Relaxed structures: Pm-3m BaZrO3(100) on Fd-3m Si(110)

6 cells of BaZrO3(100) on 5 of Si(110), with [012] along [1-11]; the film is strained by +2.4% and −3.5% in the plane and +0.6% along its normal. The learned potential PET-MAD placed the film on the substrate, for up to three pairs of terminations. DFT then relaxed up to 6 Å on each side of the interface, with the rest of the substrate held and the rest of the film rigid, and the same atoms of each slab alone.

The interface (30 Ba, 10 H, 90 O, 120 Si and 30 Zr atoms), relaxed in r2SCAN+rVV10:
280
Lattice="-7.6806 5.431 0 -3.8403 -10.862 0 0 0 57.6" pbc="T T F"
H -3.832 -8.639 6.88
H -9.589 -6.282 6.88
H -5.749 -6.282 6.88
H -7.672 -3.208 6.88
H -3.832 -3.208 6.88
H -9.589 -0.851 6.88
H -5.749 -0.851 6.88
H -1.909 -0.851 6.88
H -7.672 2.223 6.88
H -3.832 2.223 6.88
Si -3.832 -9.507 8.096
Si -9.593 -5.411 8.095
Si -5.753 -5.411 8.095
Si -1.913 -5.411 8.095
Si -7.672 -4.076 8.096
Si -3.832 -4.076 8.096
Si -5.753 0.02 8.095
Si -1.913 0.02 8.095
Si -7.672 1.355 8.096
Si -3.832 1.355 8.096
Si -7.675 -8.139 9.996
Si -3.834 -8.139 9.996
Si -9.594 -6.785 9.994
Si -5.754 -6.785 9.994
Si -7.675 -2.708 9.996
Si -3.834 -2.708 9.996
Si -9.594 -1.354 9.994
Si -5.754 -1.354 9.994
Si -1.913 -1.354 9.994
Si -7.675 2.723 9.996
Si -3.836 -9.503 11.908
Si -9.598 -5.427 11.91
Si -5.758 -5.427 11.91
Si -1.918 -5.427 11.91
Si -7.677 -4.072 11.908
Si -3.836 -4.072 11.908
Si -5.758 0.004 11.91
Si -1.918 0.004 11.91
Si -7.677 1.359 11.908
Si -3.836 1.359 11.908
Si -3.84 -8.147 13.823
Si -5.76 -6.789 13.823
Si -7.681 -2.716 13.823
Si -3.84 -2.716 13.823
Si -9.601 -1.358 13.823
Si -5.76 -1.358 13.823
Si -1.92 -1.358 13.823
Si -7.681 2.716 13.823
Si -3.84 2.716 13.823
Si -5.76 4.073 13.823
Si -3.84 -9.504 15.743
Si -9.601 -5.431 15.743
Si -5.76 -5.431 15.743
Si -1.92 -5.431 15.743
Si -7.681 -4.073 15.743
Si -3.84 -4.073 15.743
Si -5.76 0 15.743
Si -1.92 0 15.743
Si -7.681 1.358 15.743
Si -3.84 1.358 15.743
Si -3.84 -8.147 17.663
Si -5.76 -6.789 17.663
Si -7.681 -2.716 17.663
Si -3.84 -2.716 17.663
Si -9.601 -1.358 17.663
Si -5.76 -1.358 17.663
Si -1.92 -1.358 17.663
Si -7.681 2.716 17.663
Si -3.84 2.715 17.663
Si -5.76 4.073 17.663
Si -3.84 -9.504 19.583
Si -9.601 -5.431 19.583
Si -5.76 -5.431 19.583
Si -1.92 -5.431 19.583
Si -7.681 -4.073 19.583
Si -3.84 -4.073 19.583
Si -5.76 0 19.583
Si -1.92 0 19.583
Si -7.681 1.358 19.583
Si -3.84 1.358 19.583
Si -3.84 -8.147 21.503
Si -5.76 -6.789 21.503
Si -7.681 -2.716 21.503
Si -3.84 -2.716 21.503
Si -9.601 -1.358 21.503
Si -5.76 -1.358 21.503
Si -1.92 -1.358 21.503
Si -7.681 2.716 21.503
Si -3.84 2.715 21.503
Si -5.76 4.073 21.503
Si -3.84 -9.504 23.424
Si -9.601 -5.431 23.424
Si -5.76 -5.431 23.424
Si -1.92 -5.431 23.424
Si -7.681 -4.073 23.424
Si -3.84 -4.073 23.424
Si -5.76 0 23.424
Si -1.92 0 23.424
Si -7.681 1.358 23.424
Si -3.84 1.358 23.424
Si -7.704 -8.114 25.317
Si -5.738 -6.821 25.317
Si -3.833 -2.694 25.311
Si -9.616 -1.377 25.323
Si -5.767 -1.38 25.311
Si -7.667 2.733 25.324
Si -3.83 -8.2 25.431
Si -9.613 -6.736 25.431
Si -7.704 -2.732 25.363
Si -1.896 -1.341 25.363
Si -5.749 -5.484 27.221
Si -1.961 -5.369 27.176
Si -3.876 -4.044 27.201
Si -5.726 -0.028 27.199
Si -7.643 1.294 27.177
Si -3.854 1.413 27.222
Si -7.686 -4.202 27.254
Si -1.918 0.129 27.253
Si -3.805 -9.419 27.527
Si -9.638 -5.518 27.527
Si -7.584 -2.413 28.703
Si -2.021 -1.66 28.702
Si -9.62 -1.401 28.958
Si -7.671 2.751 28.962
Si -3.94 -2.835 29.195
Si -5.665 -1.237 29.193
Si -5.953 -6.555 29.264
Si -3.657 2.481 29.267
Si -4.017 -7.878 29.472
Si -5.596 3.802 29.47
O -3.948 -8.454 31.024
O -9.508 -6.485 31.024
Zr -5.948 -9.354 31.809
Zr -7.517 -5.589 31.812
O -8.666 -3.854 31.837
Zr -9.451 -1.964 31.83
O -0.957 -0.226 31.833
Zr -7.854 3.314 31.83
Zr -3.861 -3.87 31.889
Zr -5.764 -0.211 31.889
O -2.993 -5.734 31.964
O -6.63 1.654 31.967
O -6.731 -7.471 32.147
O -5.768 -4.705 32.117
O -1.909 -2.999 32.068
O -4.812 -2.04 32.15
O -7.715 -1.081 32.066
O -3.856 0.625 32.117
O -5.558 -9.276 33.839
O -7.907 -5.668 33.839
Ba -10.573 -4.756 33.822
Ba -4.787 -6.572 33.905
Ba -6.7 -2.922 33.927
O -9.762 -2.127 33.858
Ba -2.925 -1.159 33.927
Ba -8.653 0.675 33.949
Ba -4.838 2.491 33.906
O -7.544 3.478 33.858
O -3.783 -3.87 33.959
O -5.841 -0.211 33.96
O -6.734 -7.472 35.948
Zr -5.756 -9.281 35.991
Zr -7.709 -5.662 35.992
O -2.887 -5.673 36.042
O -5.781 -4.774 35.967
Zr -3.847 -3.857 36.014
O -8.639 -3.845 36.022
O -1.912 -2.946 36.01
Zr -9.622 -2.054 36.018
O -4.814 -2.041 36.033
O -7.715 -1.136 36.01
Zr -5.778 -0.224 36.014
O -0.99 -0.238 36.023
O -3.846 0.693 35.968
O -6.741 1.59 36.042
Zr -7.684 3.404 36.018
O -3.847 -8.393 36.058
O -9.619 -6.552 36.058
O -5.773 -9.282 38.105
Ba -4.813 -6.567 38.105
O -7.693 -5.661 38.105
Ba -10.573 -4.756 38.105
O -3.853 -3.851 38.105
Ba -6.733 -2.946 38.105
O -9.613 -2.041 38.105
Ba -2.893 -1.136 38.105
O -5.773 -0.23 38.105
Ba -8.653 0.675 38.105
Ba -4.813 2.485 38.105
O -7.693 3.39 38.105
Zr -5.773 -9.282 40.214
O -3.853 -8.377 40.214
O -6.733 -7.472 40.214
O -9.613 -6.567 40.214
Zr -7.693 -5.661 40.214
O -2.893 -5.661 40.214
O -5.773 -4.756 40.214
O -8.653 -3.851 40.214
Zr -3.853 -3.851 40.214
O -1.933 -2.946 40.214
Zr -9.613 -2.041 40.214
O -4.813 -2.041 40.214
O -7.693 -1.136 40.214
Zr -5.773 -0.23 40.214
O -0.973 -0.23 40.214
O -3.853 0.675 40.214
O -6.733 1.58 40.214
Zr -7.693 3.39 40.214
O -5.773 -9.282 42.323
Ba -4.813 -6.567 42.323
O -7.693 -5.661 42.323
Ba -10.573 -4.756 42.323
O -3.853 -3.851 42.323
Ba -6.733 -2.946 42.323
O -9.613 -2.041 42.323
Ba -2.893 -1.136 42.323
O -5.773 -0.23 42.323
Ba -8.653 0.675 42.323
Ba -4.813 2.485 42.323
O -7.693 3.39 42.323
Zr -5.773 -9.282 44.432
O -3.853 -8.377 44.432
O -6.733 -7.472 44.432
O -9.613 -6.567 44.432
Zr -7.693 -5.661 44.432
O -2.893 -5.661 44.432
O -5.773 -4.756 44.432
O -8.653 -3.851 44.432
Zr -3.853 -3.851 44.432
O -1.933 -2.946 44.432
Zr -9.613 -2.041 44.432
O -4.813 -2.041 44.432
O -7.693 -1.136 44.432
Zr -5.773 -0.23 44.432
O -0.973 -0.23 44.432
O -3.853 0.675 44.432
O -6.733 1.58 44.432
Zr -7.693 3.39 44.432
O -5.775 -9.284 46.528
Ba -4.809 -6.566 46.505
O -7.695 -5.664 46.528
Ba -10.569 -4.756 46.505
O -3.855 -3.853 46.528
Ba -6.729 -2.946 46.505
O -9.615 -2.043 46.528
Ba -2.889 -1.135 46.505
O -5.775 -0.233 46.528
Ba -8.649 0.675 46.505
Ba -4.809 2.485 46.505
O -7.695 3.388 46.528
O -6.752 -7.483 48.643
O -2.911 -5.673 48.643
O -8.672 -3.863 48.643
O -4.832 -2.052 48.643
O -0.991 -0.242 48.643
O -6.752 1.568 48.643
Zr -5.771 -9.283 48.686
O -3.856 -8.386 48.675
O -9.617 -6.576 48.675
Zr -7.691 -5.662 48.686
O -5.776 -4.765 48.675
Zr -3.851 -3.852 48.686
O -1.936 -2.955 48.675
Zr -9.611 -2.041 48.686
O -7.697 -1.145 48.675
Zr -5.771 -0.231 48.686
O -3.856 0.666 48.675
Zr -7.691 3.39 48.686
Ba -4.803 -6.564 50.597
Ba -10.564 -4.754 50.597
Ba -6.724 -2.944 50.597
Ba -2.883 -1.133 50.597
Ba -8.644 0.677 50.597
Ba -4.803 2.487 50.597
O -5.782 -9.289 50.735
O -7.702 -5.668 50.735
O -3.862 -3.858 50.735
O -9.622 -2.048 50.735
O -5.782 -0.237 50.735
O -7.702 3.383 50.735

The strained slab of Pm-3m BaZrO3(100) alone (30 Ba, 90 O and 30 Zr atoms), relaxed in r2SCAN+rVV10:
150
Lattice="-7.6806 5.431 0 -3.8403 -10.862 0 0 0 32" pbc="T T F"
O -6.734 -7.473 6.522
O -2.894 -5.664 6.522
O -8.655 -3.853 6.519
O -4.814 -2.042 6.524
O -0.975 -0.233 6.522
O -6.734 1.578 6.522
Zr -5.777 -9.283 6.65
Zr -7.698 -5.662 6.65
Zr -9.616 -2.041 6.65
Zr -5.775 -0.231 6.65
Zr -7.698 3.389 6.65
O -3.853 -8.379 6.695
O -9.613 -6.569 6.693
O -5.773 -4.758 6.693
Zr -3.858 -3.853 6.65
O -1.933 -2.948 6.694
O -7.693 -1.137 6.694
O -3.854 0.673 6.691
O -5.778 -9.284 8.641
Ba -4.815 -6.566 8.575
O -7.696 -5.661 8.641
Ba -10.573 -4.756 8.574
O -3.855 -3.854 8.642
Ba -6.734 -2.945 8.575
O -9.613 -2.045 8.642
Ba -2.892 -1.135 8.573
O -5.775 -0.231 8.641
Ba -8.653 0.675 8.573
Ba -4.813 2.485 8.573
O -7.695 3.389 8.641
O -6.742 -7.475 10.745
O -2.9 -5.664 10.745
O -8.661 -3.854 10.747
O -4.823 -2.045 10.745
O -0.981 -0.233 10.745
O -6.742 1.577 10.746
Zr -5.777 -9.281 10.768
O -3.856 -8.38 10.771
O -9.616 -6.569 10.772
Zr -7.698 -5.661 10.768
O -5.775 -4.76 10.772
Zr -3.858 -3.851 10.768
O -1.936 -2.948 10.772
Zr -9.616 -2.04 10.768
O -7.697 -1.138 10.772
Zr -5.776 -0.229 10.768
O -3.856 0.672 10.773
Zr -7.699 3.39 10.769
O -5.775 -9.282 12.851
Ba -4.815 -6.566 12.851
O -7.695 -5.661 12.851
Ba -10.575 -4.756 12.851
O -3.855 -3.851 12.851
Ba -6.735 -2.946 12.851
O -9.615 -2.04 12.851
Ba -2.895 -1.135 12.851
O -5.775 -0.23 12.851
Ba -8.655 0.675 12.851
Ba -4.815 2.486 12.851
O -7.695 3.391 12.851
Zr -5.775 -9.282 14.96
O -3.855 -8.377 14.96
O -6.735 -7.471 14.96
O -9.615 -6.566 14.96
Zr -7.695 -5.661 14.96
O -2.895 -5.661 14.96
O -5.775 -4.756 14.96
O -8.655 -3.851 14.96
Zr -3.855 -3.851 14.96
O -1.935 -2.946 14.96
Zr -9.615 -2.04 14.96
O -4.815 -2.04 14.96
O -7.695 -1.135 14.96
Zr -5.775 -0.23 14.96
O -0.975 -0.23 14.96
O -3.855 0.675 14.96
O -6.735 1.58 14.96
Zr -7.695 3.391 14.96
O -5.775 -9.282 17.069
Ba -4.815 -6.566 17.069
O -7.695 -5.661 17.069
Ba -10.575 -4.756 17.069
O -3.855 -3.851 17.069
Ba -6.735 -2.946 17.069
O -9.615 -2.04 17.069
Ba -2.895 -1.135 17.069
O -5.775 -0.23 17.069
Ba -8.655 0.675 17.069
Ba -4.815 2.486 17.069
O -7.695 3.391 17.069
Zr -5.775 -9.282 19.178
O -3.855 -8.377 19.178
O -6.735 -7.471 19.178
O -9.615 -6.566 19.178
Zr -7.695 -5.661 19.178
O -2.895 -5.661 19.178
O -5.775 -4.756 19.178
O -8.655 -3.851 19.178
Zr -3.855 -3.851 19.178
O -1.935 -2.946 19.178
Zr -9.615 -2.04 19.178
O -4.815 -2.04 19.178
O -7.695 -1.135 19.178
Zr -5.775 -0.23 19.178
O -0.975 -0.23 19.178
O -3.855 0.675 19.178
O -6.735 1.58 19.178
Zr -7.695 3.391 19.178
O -5.777 -9.284 21.274
Ba -4.811 -6.566 21.251
O -7.697 -5.663 21.274
Ba -10.571 -4.756 21.251
O -3.857 -3.853 21.274
Ba -6.731 -2.945 21.251
O -9.617 -2.043 21.274
Ba -2.891 -1.135 21.251
O -5.777 -0.232 21.274
Ba -8.651 0.675 21.251
Ba -4.811 2.486 21.251
O -7.697 3.388 21.274
Zr -5.773 -9.282 23.432
O -3.858 -8.386 23.421
O -6.754 -7.483 23.39
O -9.619 -6.575 23.421
Zr -7.693 -5.662 23.432
O -2.913 -5.673 23.39
O -5.779 -4.765 23.421
O -8.674 -3.862 23.39
Zr -3.853 -3.851 23.432
O -1.938 -2.955 23.421
O -4.834 -2.052 23.39
Zr -9.614 -2.041 23.432
O -7.699 -1.144 23.421
Zr -5.773 -0.231 23.432
O -0.993 -0.242 23.39
O -3.858 0.666 23.421
O -6.754 1.569 23.39
Zr -7.693 3.39 23.432
Ba -4.806 -6.564 25.343
Ba -10.566 -4.754 25.343
Ba -6.726 -2.944 25.343
Ba -2.885 -1.133 25.343
Ba -8.646 0.677 25.343
Ba -4.806 2.487 25.343
O -5.784 -9.289 25.481
O -7.704 -5.668 25.481
O -3.864 -3.858 25.481
O -9.624 -2.048 25.481
O -5.784 -0.237 25.481
O -7.704 3.383 25.481

The interface (30 Ba, 10 H, 90 O, 120 Si and 30 Zr atoms), relaxed in r2SCAN+rVV10:
280
Lattice="-7.6806 5.431 0 -3.8403 -10.862 0 0 0 57.6" pbc="T T F"
H -3.832 -8.639 6.731
H -9.589 -6.282 6.731
H -5.749 -6.282 6.731
H -7.672 -3.208 6.731
H -3.832 -3.208 6.731
H -9.589 -0.851 6.731
H -5.749 -0.851 6.731
H -1.909 -0.851 6.731
H -7.672 2.223 6.731
H -3.832 2.223 6.731
Si -3.832 -9.507 7.947
Si -9.593 -5.411 7.946
Si -5.753 -5.411 7.946
Si -1.913 -5.411 7.946
Si -7.672 -4.076 7.947
Si -3.832 -4.076 7.947
Si -5.753 0.02 7.946
Si -1.913 0.02 7.946
Si -7.672 1.355 7.947
Si -3.832 1.355 7.947
Si -7.675 -8.139 9.847
Si -3.834 -8.139 9.847
Si -9.594 -6.785 9.845
Si -5.754 -6.785 9.845
Si -7.675 -2.708 9.847
Si -3.834 -2.708 9.847
Si -9.594 -1.354 9.845
Si -5.754 -1.354 9.845
Si -1.913 -1.354 9.845
Si -7.675 2.723 9.847
Si -3.836 -9.503 11.759
Si -9.598 -5.427 11.761
Si -5.758 -5.427 11.761
Si -1.918 -5.427 11.761
Si -7.677 -4.072 11.759
Si -3.836 -4.072 11.759
Si -5.758 0.004 11.761
Si -1.918 0.004 11.761
Si -7.677 1.359 11.759
Si -3.836 1.359 11.759
Si -3.84 -8.147 13.674
Si -5.76 -6.789 13.674
Si -7.681 -2.716 13.674
Si -3.84 -2.716 13.674
Si -9.601 -1.358 13.674
Si -5.76 -1.358 13.674
Si -1.92 -1.358 13.674
Si -7.681 2.716 13.674
Si -3.84 2.716 13.674
Si -5.76 4.073 13.674
Si -3.84 -9.504 15.594
Si -9.601 -5.431 15.594
Si -5.76 -5.431 15.594
Si -1.92 -5.431 15.594
Si -7.681 -4.073 15.594
Si -3.84 -4.073 15.594
Si -5.76 0 15.594
Si -1.92 0 15.594
Si -7.681 1.358 15.594
Si -3.84 1.358 15.594
Si -3.84 -8.147 17.514
Si -5.76 -6.789 17.514
Si -7.681 -2.716 17.514
Si -3.84 -2.716 17.514
Si -9.601 -1.358 17.514
Si -5.76 -1.358 17.514
Si -1.92 -1.358 17.514
Si -7.681 2.716 17.514
Si -3.84 2.715 17.514
Si -5.76 4.073 17.514
Si -3.84 -9.504 19.434
Si -9.601 -5.431 19.434
Si -5.76 -5.431 19.434
Si -1.92 -5.431 19.434
Si -7.681 -4.073 19.434
Si -3.84 -4.073 19.434
Si -5.76 0 19.434
Si -1.92 0 19.434
Si -7.681 1.358 19.434
Si -3.84 1.358 19.434
Si -3.84 -8.147 21.355
Si -5.76 -6.789 21.355
Si -7.681 -2.716 21.355
Si -3.84 -2.716 21.355
Si -9.601 -1.358 21.355
Si -5.76 -1.358 21.355
Si -1.92 -1.358 21.355
Si -7.681 2.716 21.355
Si -3.84 2.715 21.355
Si -5.76 4.073 21.355
Si -3.84 -9.504 23.275
Si -9.601 -5.431 23.275
Si -5.76 -5.431 23.275
Si -1.92 -5.431 23.275
Si -7.681 -4.073 23.275
Si -3.84 -4.073 23.275
Si -5.76 0 23.275
Si -1.92 0 23.275
Si -7.681 1.358 23.275
Si -3.84 1.358 23.275
Si -3.864 -8.085 25.147
Si -9.605 -6.763 25.204
Si -7.65 -2.723 25.198
Si -9.572 -1.383 25.155
Si -5.729 -1.356 25.223
Si -1.948 -1.39 25.179
Si -7.683 2.723 25.197
Si -3.866 2.733 25.173
Si -5.808 -6.735 25.288
Si -3.838 -2.799 25.268
Si -3.869 -9.492 26.994
Si -1.944 0.055 27.011
Si -9.59 -5.353 27.082
Si -7.705 1.283 27.105
Si -3.836 1.411 27.113
Si -3.805 -4.303 27.202
Si -9.527 -0.207 27.183
Si -5.759 -0.008 27.187
Si -7.735 -3.785 27.305
Si -5.898 -5.458 27.362
Si -7.662 3.167 28.416
Si -3.735 -2.467 28.587
Si -9.101 -2.109 28.61
Si -5.936 -1.887 28.635
Si -7.614 -7.777 28.755
Si -3.696 -8.205 28.899
Si -1.907 -1.098 29.043
Si -9.61 -6.598 29.092
Si -5.534 -6.824 29.427
Si -7.468 -2.924 30.148
O -5.423 -6.268 30.964
Ba -2.334 1.459 31.671
O -7.491 -2.448 31.763
Ba -6.271 0.044 31.821
Ba -2.59 -7.223 31.944
Ba -8.499 -5.604 31.944
O -1.681 -4.593 31.947
Ba -4.353 -3.644 31.875
O -11.269 -4.777 31.979
O -3.715 -0.832 31.979
O -5.653 2.611 32.005
Ba -8.195 3.501 31.953
O -6.438 -4.609 33.55
O -4.567 -8.137 33.705
Zr -3.572 -10.001 33.947
O -7.395 -7.277 33.911
O -3.641 -5.493 33.891
O -9.306 -3.688 33.923
Zr -9.293 0.848 33.942
Zr -7.378 -2.78 33.993
O -2.638 -2.784 34.028
O -5.509 -1.916 33.996
Zr -3.561 -0.947 33.96
O -1.681 -0.015 34.045
Zr -5.464 2.642 33.991
Zr -5.519 -6.379 34.069
O -8.409 -1.02 34.076
O -7.43 1.744 34.095
O -6.468 4.468 34.149
O -4.612 0.814 34.182
O -5.521 -6.361 36.049
O -3.589 -9.912 36.118
Ba -8.486 -5.501 36.14
O -1.74 -4.611 36.126
Ba -4.442 -3.629 36.121
O -7.39 -2.883 36.058
Ba -10.244 -1.857 36.111
Ba -0.7 -1.872 36.092
O -3.587 -0.989 36.142
Ba -6.435 -0.042 36.095
Ba -2.656 1.696 36.121
O -5.459 2.686 36.151
Zr -3.583 -10.014 38.212
O -4.543 -8.204 38.212
O -7.423 -7.298 38.212
Zr -5.503 -6.393 38.212
O -3.583 -5.488 38.212
O -6.463 -4.583 38.212
Zr -1.662 -4.583 38.212
O -9.343 -3.678 38.212
Zr -7.423 -2.773 38.212
O -2.623 -2.773 38.212
O -5.503 -1.867 38.212
O -8.383 -0.962 38.212
Zr -3.583 -0.962 38.212
O -1.663 -0.057 38.212
O -4.543 0.848 38.212
O -7.423 1.753 38.212
Zr -5.503 2.658 38.212
O -6.463 4.469 38.212
O -3.583 -10.014 40.321
Ba -2.623 -7.298 40.321
O -5.503 -6.393 40.321
Ba -8.383 -5.488 40.321
O -1.662 -4.583 40.321
Ba -4.543 -3.678 40.321
O -7.423 -2.773 40.321
Ba -0.702 -1.867 40.321
O -3.583 -0.962 40.321
Ba -6.463 -0.057 40.321
Ba -2.623 1.753 40.321
O -5.503 2.658 40.321
Zr -3.583 -10.014 42.43
O -4.543 -8.204 42.43
O -7.423 -7.298 42.43
Zr -5.503 -6.393 42.43
O -3.583 -5.488 42.43
O -6.463 -4.583 42.43
Zr -1.662 -4.583 42.43
O -9.343 -3.678 42.43
Zr -7.423 -2.773 42.43
O -2.623 -2.773 42.43
O -5.503 -1.867 42.43
O -8.383 -0.962 42.43
Zr -3.583 -0.962 42.43
O -1.663 -0.057 42.43
O -4.543 0.848 42.43
O -7.423 1.753 42.43
Zr -5.503 2.658 42.43
O -6.463 4.469 42.43
O -3.583 -10.014 44.539
Ba -2.623 -7.298 44.539
O -5.503 -6.393 44.539
Ba -8.383 -5.488 44.539
O -1.662 -4.583 44.539
Ba -4.543 -3.678 44.539
O -7.423 -2.773 44.539
Ba -0.702 -1.867 44.539
O -3.583 -0.962 44.539
Ba -6.463 -0.057 44.539
Ba -2.623 1.753 44.539
O -5.503 2.658 44.539
Zr -3.587 -10.015 46.622
O -4.539 -8.202 46.643
O -7.42 -7.299 46.619
Zr -5.508 -6.394 46.622
O -3.579 -5.488 46.619
O -6.459 -4.581 46.643
Zr -1.667 -4.584 46.622
O -9.34 -3.678 46.619
Zr -7.428 -2.773 46.622
O -2.619 -2.771 46.643
O -5.5 -1.868 46.619
O -8.379 -0.96 46.643
Zr -3.587 -0.963 46.622
O -1.659 -0.057 46.619
O -4.539 0.85 46.643
O -7.42 1.753 46.619
Zr -5.507 2.658 46.622
O -6.459 4.471 46.643
O -3.582 -10.016 48.75
O -5.502 -6.395 48.75
O -1.662 -4.585 48.75
O -7.422 -2.774 48.75
O -3.582 -0.964 48.75
O -5.502 2.657 48.75
Ba -2.623 -7.299 48.819
Ba -8.383 -5.489 48.819
Ba -4.543 -3.678 48.819
Ba -0.702 -1.868 48.819
Ba -6.463 -0.058 48.819
Ba -2.623 1.753 48.819
Zr -3.584 -10.016 50.741
O -7.42 -7.3 50.699
Zr -5.504 -6.395 50.741
O -3.58 -5.489 50.699
Zr -1.664 -4.585 50.741
O -9.34 -3.679 50.699
Zr -7.424 -2.775 50.741
O -5.5 -1.869 50.699
Zr -3.584 -0.964 50.741
O -1.66 -0.058 50.699
O -7.42 1.752 50.699
Zr -5.504 2.656 50.741
O -4.541 -8.207 50.87
O -6.461 -4.586 50.87
O -2.621 -2.776 50.87
O -8.381 -0.965 50.87
O -4.541 0.845 50.87
O -6.461 4.466 50.87

The strained slab of Pm-3m BaZrO3(100) alone (30 Ba, 90 O and 30 Zr atoms), relaxed in r2SCAN+rVV10:
150
Lattice="-7.6806 5.431 0 -3.8403 -10.862 0 0 0 32" pbc="T T F"
O -3.631 -10.032 6.523
O -5.553 -6.408 6.524
O -1.71 -4.6 6.523
O -7.467 -2.792 6.524
O -3.633 -0.977 6.524
O -5.549 2.64 6.524
Ba -2.594 -7.333 6.659
Ba -8.354 -5.521 6.657
Ba -4.515 -3.713 6.657
Ba -0.676 -1.902 6.658
Ba -6.433 -0.09 6.658
Ba -2.593 1.721 6.657
Zr -3.589 -10.039 8.571
O -4.568 -8.234 8.614
O -7.439 -7.336 8.588
Zr -5.509 -6.418 8.572
O -3.605 -5.511 8.587
O -6.502 -4.621 8.62
Zr -1.668 -4.608 8.571
O -9.36 -3.712 8.586
Zr -7.429 -2.798 8.572
O -2.648 -2.803 8.614
O -5.52 -1.903 8.589
O -8.422 -1 8.615
Zr -3.589 -0.987 8.571
O -1.684 -0.081 8.588
O -4.583 0.809 8.619
O -7.441 1.72 8.588
Zr -5.509 2.633 8.572
O -6.499 4.432 8.617
O -3.603 -10.036 10.723
Ba -2.633 -7.321 10.749
O -5.522 -6.417 10.723
Ba -8.394 -5.511 10.75
O -1.684 -4.605 10.723
O -7.444 -2.794 10.723
Ba -0.713 -1.89 10.75
O -3.602 -0.986 10.723
O -5.523 2.637 10.723
Ba -4.552 -3.701 10.75
Ba -6.473 -0.08 10.75
Ba -2.633 1.73 10.75
Zr -3.598 -10.036 12.822
O -4.558 -8.225 12.822
O -7.439 -7.32 12.822
Zr -5.518 -6.415 12.822
O -3.598 -5.51 12.822
O -6.478 -4.605 12.822
Zr -1.678 -4.605 12.822
O -9.359 -3.7 12.822
Zr -7.439 -2.794 12.822
O -2.638 -2.794 12.822
O -5.518 -1.889 12.822
O -8.399 -0.984 12.822
Zr -3.598 -0.984 12.822
O -1.678 -0.079 12.822
O -4.558 0.826 12.822
O -7.439 1.731 12.822
Zr -5.518 2.637 12.822
O -6.479 4.447 12.822
O -3.598 -10.036 14.931
Ba -2.638 -7.32 14.931
O -5.518 -6.415 14.931
Ba -8.399 -5.51 14.931
O -1.678 -4.605 14.931
Ba -4.558 -3.7 14.931
O -7.439 -2.794 14.931
Ba -0.718 -1.889 14.931
O -3.598 -0.984 14.931
Ba -6.478 -0.079 14.931
Ba -2.638 1.731 14.931
O -5.518 2.637 14.931
Zr -3.598 -10.036 17.04
O -4.558 -8.225 17.04
O -7.439 -7.32 17.04
Zr -5.518 -6.415 17.04
O -3.598 -5.51 17.04
O -6.478 -4.605 17.04
Zr -1.678 -4.605 17.04
O -9.359 -3.7 17.04
Zr -7.439 -2.794 17.04
O -2.638 -2.794 17.04
O -5.518 -1.889 17.04
O -8.399 -0.984 17.04
Zr -3.598 -0.984 17.04
O -1.678 -0.079 17.04
O -4.558 0.826 17.04
O -7.439 1.731 17.04
Zr -5.518 2.637 17.04
O -6.479 4.447 17.04
O -3.598 -10.036 19.149
Ba -2.638 -7.32 19.149
O -5.518 -6.415 19.149
Ba -8.399 -5.51 19.149
O -1.678 -4.605 19.149
Ba -4.558 -3.7 19.149
O -7.439 -2.794 19.149
Ba -0.718 -1.889 19.149
O -3.598 -0.984 19.149
Ba -6.478 -0.079 19.149
Ba -2.638 1.731 19.149
O -5.518 2.637 19.149
Zr -3.603 -10.036 21.232
O -7.435 -7.32 21.229
Zr -5.523 -6.416 21.232
O -3.595 -5.51 21.229
Zr -1.683 -4.605 21.232
O -9.355 -3.7 21.229
Zr -7.443 -2.795 21.232
O -5.515 -1.889 21.229
Zr -3.603 -0.985 21.232
O -1.675 -0.079 21.229
O -7.435 1.731 21.229
Zr -5.523 2.636 21.232
O -4.554 -8.223 21.253
O -6.474 -4.603 21.253
O -2.634 -2.792 21.253
O -8.395 -0.982 21.253
O -4.554 0.828 21.253
O -6.474 4.449 21.253
O -3.597 -10.037 23.36
Ba -2.638 -7.321 23.429
O -5.518 -6.417 23.36
Ba -8.399 -5.51 23.429
O -1.677 -4.606 23.36
Ba -4.558 -3.7 23.429
O -7.438 -2.796 23.36
Ba -0.718 -1.89 23.429
O -3.598 -0.986 23.36
Ba -6.478 -0.079 23.429
Ba -2.638 1.731 23.429
O -5.518 2.635 23.36
O -7.436 -7.321 25.309
O -3.596 -5.511 25.309
O -9.356 -3.701 25.309
O -5.516 -1.89 25.309
O -1.675 -0.08 25.309
O -7.436 1.73 25.309
Zr -3.599 -10.038 25.352
Zr -5.52 -6.417 25.352
Zr -1.679 -4.607 25.352
Zr -7.44 -2.796 25.352
Zr -3.599 -0.986 25.352
Zr -5.52 2.635 25.352
O -4.556 -8.228 25.48
O -6.476 -4.608 25.48
O -2.636 -2.797 25.48
O -8.397 -0.987 25.48
O -4.556 0.823 25.48
O -6.476 4.444 25.48
